Relaxed point defects in ZnTiN2 (Pna21)

Each is one defect in a periodic cell, named by the atoms that it adds and removes. Nearby atoms may have rearranged, and its site needn't be the most stable one. Unless it was free, the lattice is the bulk crystal's, which may come from another functional.

One N vacancy (N31Ti16Zn16, net moment 1 μB), relaxed in r2SCANh:
63
Lattice="-5.6466 -6.5201 5.177 11.2932 0 0 11.2932 13.0401 0" pbc="T T T"
Zn 6.144 0.799 0.006
Zn 11.773 0.803 0.032
Zn 8.96 2.449 0.006
Ti 14.575 5.693 0.015
Zn 8.954 8.971 0.009
Ti 11.76 10.608 0.022
Ti 14.583 12.226 0.011
Ti 20.24 12.216 0.015
N 7.959 4.14 0.539
N 13.588 4.139 0.544
N 10.774 5.639 0.533
N 13.613 10.669 0.543
N 19.251 10.663 0.545
N 16.42 12.148 0.545
N 5.128 5.626 0.554
N 8.025 7.265 0.64
N 16.566 8.993 0.624
N 10.787 12.161 0.591
N 8.083 0.741 0.673
N 2.424 0.764 0.707
N 5.253 2.512 0.669
N 10.896 2.514 0.71
N 13.717 7.266 0.683
N 10.893 9.035 0.679
Zn 2.33 -2.443 2.592
Zn 7.982 -2.449 2.591
Zn 5.146 -0.797 2.596
Ti 8.03 0.82 2.604
Ti 2.339 0.874 2.59
Ti 5.197 2.44 2.593
Ti 10.88 2.417 2.6
Zn 7.995 4.058 2.593
Zn 13.62 4.061 2.592
Zn 5.161 5.712 2.597
Zn 10.792 5.724 2.582
Ti 7.985 7.34 2.573
Ti 13.65 7.341 2.599
Ti 16.475 8.95 2.564
Ti 10.821 8.968 2.597
Zn -0.422 -0.664 2.695
N 6.17 0.884 3.128
N 3.354 2.377 3.131
N 9 2.37 3.132
N 11.804 7.41 3.133
N 8.97 8.886 3.125
N 14.64 8.902 3.125
N 17.449 7.411 3.159
N 0.388 -2.496 3.258
N 6.029 -2.524 3.254
N 8.871 -0.758 3.282
N 3.193 -0.72 3.261
N 6.051 4.008 3.278
N 11.677 4.012 3.262
N 8.857 5.787 3.266
N 14.514 5.77 3.267
Zn 11.752 0.759 5.043
Zn -2.332 -4.059 5.173
Ti 0.469 -2.443 5.175
Ti 6.104 -2.437 5.176
Ti 3.275 -0.816 5.165
Zn 6.137 0.811 5.176
Zn 8.96 2.448 5.168
Ti 11.763 4.074 5.175
